Relaxed point defects in Hf2ZrN2 (R-3m)

Each is one defect in a periodic cell, named by the atoms that it adds and removes. Nearby atoms may have rearranged, and its site needn't be the most stable one. Unless it was free, the lattice is the bulk crystal's, which may come from another functional.

One interstitial H atom (HHf14N14Zr7), relaxed in r2SCAN with the lattice free:
36
Lattice="-8.0735 -2.7968 0 14.5324 -2.7968 0 24.2206 -4.6613 7.8061" pbc="T T T"
N -0.008 -3.724 1.323
N 3.234 -3.746 1.334
N 6.473 -3.721 1.323
N 9.706 -3.72 1.334
N 12.906 -3.721 1.334
N 16.151 -3.729 1.328
N 4.849 -0.945 1.323
Hf 8.084 -4.663 2.631
Hf 11.306 -4.708 2.611
Hf 14.534 -4.655 2.631
Hf 17.761 -4.666 2.631
Hf 20.995 -4.661 2.63
Hf 1.578 -4.637 2.611
Hf 4.889 -4.639 2.611
H 11.307 -2.797 3.264
Hf 9.69 -5.594 5.173
Hf 12.922 -5.596 5.165
Hf 16.151 -5.592 5.173
Hf 19.382 -5.592 5.165
Hf 22.607 -5.593 5.165
Hf 25.839 -5.594 5.212
Hf 29.07 -5.595 5.173
N 25.837 -9.318 6.47
N 14.541 -6.526 6.47
N 17.767 -6.532 6.477
N 20.992 -6.53 6.47
N 24.229 -6.521 6.476
N 27.448 -6.524 6.476
N 30.683 -6.526 6.47
Zr 19.38 -7.458 7.805
Zr 22.616 -7.458 7.8
Zr 25.84 -7.458 7.805
Zr 29.065 -7.452 7.8
Zr 32.294 -7.464 7.8
Zr 35.527 -7.458 7.782
Zr 24.224 -4.662 7.805

One interstitial B atom (BHf26N26Zr13), relaxed in r2SCAN with the lattice free:
66
Lattice="-4.8443 -4.6615 7.8316 -6.4591 1.8646 -7.8316 1.6148 -6.526 -7.8317" pbc="T T T"
B -6.457 -5.586 -11.749
Hf -4.835 -4.645 -10.412
N -3.23 -5.601 -9.16
N -4.855 -2.777 -9.158
N -6.457 -5.586 -9.046
Zr -1.614 -6.514 -7.868
Zr -8.076 -6.518 -7.797
Zr -4.841 -6.523 -7.797
Zr -6.454 -3.718 -7.797
Zr -3.231 -3.719 -7.833
Zr -4.842 -0.921 -7.833
N 0.002 -7.451 -6.62
N -9.675 -7.46 -6.506
N -6.453 -7.45 -6.477
N -3.226 -7.436 -6.506
N -8.074 -4.657 -6.477
N -4.844 -4.65 -6.477
N -1.629 -4.659 -6.508
N -6.471 -1.863 -6.506
N -3.225 -1.854 -6.494
N -4.838 0.957 -6.508
Hf -1.62 -8.392 -5.253
Hf -0.002 -5.575 -5.253
Hf -6.445 0.006 -5.253
Hf -8.059 -8.379 -5.203
Hf -4.835 -8.391 -5.178
Hf -9.697 -5.588 -5.178
Hf -6.457 -5.586 -5.166
Hf -3.237 -5.577 -5.203
Hf -8.075 -2.802 -5.203
Hf -4.839 -2.779 -5.178
Hf -1.612 -2.791 -5.198
Hf -3.229 0.008 -5.198
Hf -6.465 -9.307 -2.656
Hf -9.676 -3.719 -2.656
Hf -3.231 -3.732 -2.656
Hf -1.613 -0.925 -2.668
Hf -3.24 -9.319 -2.631
Hf -8.073 -6.52 -2.636
Hf -4.84 -6.519 -2.636
Hf -1.624 -6.516 -2.58
Hf -6.458 -3.719 -2.636
Hf 0.005 -3.709 -2.631
Hf -8.068 -0.936 -2.58
Hf -4.833 -0.934 -2.631
N -4.846 -10.248 -1.356
N -3.226 -1.86 -1.356
N 0.004 -1.853 -1.356
N -3.231 -7.467 -1.326
N -6.458 -7.447 -1.34
N -8.068 -4.655 -1.34
N -4.845 -4.656 -1.34
N -1.599 -4.648 -1.328
N -6.441 -1.852 -1.326
N -9.699 -1.848 -1.328
Zr -4.846 -8.385 -0.001
Zr -6.457 -5.586 -0.001
Zr -3.228 -5.59 -0.001
Zr -8.068 -2.787 -0.001
Zr -4.839 -2.791 -0.001
Zr -1.616 -2.793 -0.037
N -4.846 -6.517 1.338
N -6.456 -3.725 1.338
N -3.215 -3.733 1.324
Hf -4.841 -4.652 2.634
Zr -4.838 -4.654 7.795

One interstitial Zn atom (Hf26N26ZnZr13), relaxed in r2SCAN with the lattice free:
66
Lattice="-4.8687 -4.6849 7.8448 -6.4916 1.874 -7.8448 1.6229 -6.5588 -7.8448" pbc="T T T"
Zn -6.49 -5.624 -11.755
Hf -4.743 -4.612 -10.328
N -3.234 -5.645 -9.157
N -4.874 -2.795 -9.164
N -6.49 -5.624 -9.099
Zr -1.614 -6.559 -7.869
Zr -4.848 -0.954 -7.86
Zr -8.111 -6.554 -7.797
Zr -4.875 -6.563 -7.797
Zr -6.485 -3.756 -7.797
Zr -3.223 -3.741 -7.806
N 0.001 -7.498 -6.567
N -9.713 -7.5 -6.508
N -6.494 -7.505 -6.476
N -3.254 -7.477 -6.508
N -8.117 -4.681 -6.476
N -4.86 -4.687 -6.476
N -1.641 -4.683 -6.501
N -6.503 -1.895 -6.508
N -3.232 -1.875 -6.494
N -4.854 0.95 -6.501
Hf -0.002 -5.478 -5.337
Hf -6.362 -0.072 -5.337
Hf -8.086 -8.421 -5.193
Hf -4.881 -8.44 -5.178
Hf -9.733 -5.61 -5.178
Hf -6.49 -5.624 -5.166
Hf -3.27 -5.608 -5.193
Hf -8.114 -2.843 -5.193
Hf -4.856 -2.823 -5.178
Hf -1.626 -2.796 -5.189
Hf -3.227 -0.007 -5.189
Hf -1.621 -0.939 -2.655
Hf -6.476 -9.367 -2.642
Hf -3.271 -9.386 -2.628
Hf -4.885 -6.556 -2.631
Hf -8.1 -6.548 -2.631
Hf -9.739 -3.765 -2.642
Hf -6.486 -3.768 -2.631
Hf -3.255 -3.741 -2.642
Hf 0.002 -3.72 -2.628
Hf -4.842 -0.955 -2.628
Hf -1.749 -6.491 -2.483
Hf -8.11 -1.085 -2.483
N -4.864 -10.302 -1.345
N -6.485 -7.486 -1.326
N -3.257 -7.513 -1.319
N -8.105 -4.697 -1.326
N -4.88 -4.689 -1.326
N -1.608 -4.668 -1.313
N -9.759 -1.875 -1.313
N -6.471 -1.88 -1.319
N -3.252 -1.877 -1.345
N 0.006 -1.883 -1.345
Zr -4.864 -8.412 -0.015
Zr -6.49 -5.624 0.012
Zr -3.263 -5.61 0.039
Zr -8.116 -2.837 0.039
Zr -4.889 -2.822 -0.015
Zr -1.627 -2.807 -0.024
N -3.238 -3.769 1.343
N -4.875 -6.551 1.351
N -6.495 -3.762 1.351
Hf -3.369 -1.952 2.507
Hf -4.88 -4.7 2.656
Zr -4.87 -4.695 7.821

One interstitial C atom (CHf26N26Zr13), relaxed in r2SCAN with the lattice free:
66
Lattice="-4.8375 -4.6549 7.8264 -6.45 1.862 -7.8264 1.6125 -6.5168 -7.8264" pbc="T T T"
Zr -4.838 -4.66 -15.636
N -6.457 -5.594 -11.71
Hf -4.875 -4.679 -10.409
N -3.222 -5.594 -9.113
N -4.841 -2.788 -9.107
C -6.457 -5.594 -9.029
Zr -8.065 -6.521 -7.768
Zr -4.85 -6.522 -7.768
Zr -1.625 -6.52 -7.809
Zr -6.457 -3.738 -7.768
Zr -3.244 -3.733 -7.787
Zr -4.851 -0.931 -7.777
N -0.007 -7.456 -6.554
N -1.624 -4.662 -6.465
N -4.842 0.926 -6.465
N -9.689 -7.46 -6.449
N -6.453 -7.461 -6.426
N -3.226 -7.459 -6.449
N -8.077 -4.664 -6.426
N -4.842 -4.656 -6.426
N -6.458 -1.862 -6.449
N -3.234 -1.871 -6.447
Hf -1.581 -8.369 -5.153
Hf -0.011 -5.636 -5.153
Hf -6.492 0.017 -5.153
Hf -8.078 -8.393 -5.148
Hf -4.837 -8.396 -5.135
Hf -9.695 -5.596 -5.135
Hf -6.457 -5.594 -5.128
Hf -3.223 -5.598 -5.148
Hf -8.071 -2.791 -5.148
Hf -4.841 -2.789 -5.135
Hf -1.615 -2.805 -5.145
Hf -3.238 -0.01 -5.145
Hf -6.459 -9.309 -2.605
Hf -3.224 -9.31 -2.592
Hf -8.069 -6.527 -2.592
Hf -4.843 -6.523 -2.592
Hf -1.59 -6.543 -2.583
Hf -9.674 -3.734 -2.605
Hf -6.46 -3.731 -2.592
Hf -3.239 -3.738 -2.605
Hf -0.005 -3.743 -2.592
Hf -8.069 -0.904 -2.583
Hf -4.855 -0.935 -2.592
Hf -1.62 -0.939 -2.615
N -4.848 -10.251 -1.305
N -6.457 -7.457 -1.292
N -3.245 -7.459 -1.28
N -8.071 -4.662 -1.292
N -4.844 -4.662 -1.292
N -1.625 -4.654 -1.287
N -9.688 -1.879 -1.287
N -6.448 -1.879 -1.28
N -3.229 -1.872 -1.305
N -0.007 -1.866 -1.305
Zr -4.848 -8.396 0.05
Zr -6.457 -5.594 0.045
Zr -3.225 -5.603 0.039
Zr -8.065 -2.79 0.039
Zr -4.835 -2.799 0.05
Zr -1.621 -2.808 0.017
N -4.844 -6.526 1.379
N -6.457 -3.73 1.379
N -3.231 -3.736 1.361
Hf -4.844 -4.657 2.681

One interstitial F atom (FHf26N26Zr13), relaxed in r2SCAN with the lattice free:
66
Lattice="-4.8569 -4.6736 7.8079 -6.4759 1.8694 -7.8079 1.619 -6.543 -7.8079" pbc="T T T"
Hf -4.858 -4.671 -10.444
N -6.471 -5.608 -9.15
N -3.235 -5.605 -9.146
N -4.844 -2.795 -9.142
Zr -8.085 -6.54 -7.807
Zr -4.836 -6.538 -7.799
Zr -1.608 -6.53 -7.833
Zr -6.453 -3.73 -7.795
Zr -3.234 -3.731 -7.817
Zr -4.84 -0.929 -7.817
Zr -6.47 1.862 -7.799
N -9.705 -7.475 -6.49
N -6.465 -7.476 -6.49
N -3.217 -7.487 -6.499
N -0.006 -7.478 -6.499
N -8.084 -4.669 -6.49
N -4.847 -4.667 -6.481
N -1.617 -4.674 -6.479
N -6.465 -1.858 -6.479
N -3.228 -1.866 -6.484
N -4.844 0.937 -6.481
Hf -1.609 -8.409 -5.276
Hf -8.082 -8.402 -5.184
Hf -4.855 -8.41 -5.19
Hf -9.699 -5.611 -5.184
Hf -6.474 -5.607 -5.184
Hf -3.236 -5.602 -5.197
Hf 0.013 -5.598 -5.19
Hf -8.08 -2.807 -5.19
Hf -4.854 -2.801 -5.178
Hf -1.606 -2.807 -5.178
Hf -6.459 0.008 -5.197
Hf -3.224 0.009 -5.178
F -1.609 -8.409 -3.184
Hf -3.374 -9.424 -2.616
Hf -6.497 -9.337 -2.638
Hf -8.085 -6.54 -2.644
Hf -4.841 -6.549 -2.636
Hf -1.605 -6.373 -2.616
Hf -6.456 -3.766 -2.638
Hf -9.699 -3.726 -2.636
Hf -3.238 -3.72 -2.643
Hf 0.031 -3.712 -2.638
Hf -7.943 -1.018 -2.616
Hf -4.828 -0.931 -2.643
Hf -1.618 -0.948 -2.643
N -4.879 -10.294 -1.328
N -6.473 -7.475 -1.335
N -3.223 -7.477 -1.342
N -8.081 -4.676 -1.335
N -4.844 -4.676 -1.338
N -1.606 -4.635 -1.328
N -9.704 -1.861 -1.342
N -6.437 -1.886 -1.328
N -3.228 -1.866 -1.34
N 0.013 -1.861 -1.338
Zr -4.858 -8.401 0.013
Zr -6.467 -5.613 -0.009
Zr -3.235 -5.597 0.008
Zr -8.086 -2.815 0.013
Zr -4.857 -2.805 -0.025
Zr -1.601 -2.807 -0.025
N -4.85 -6.542 1.327
N -6.459 -3.741 1.328
N -3.223 -3.72 1.309
Hf -4.846 -4.679 2.611
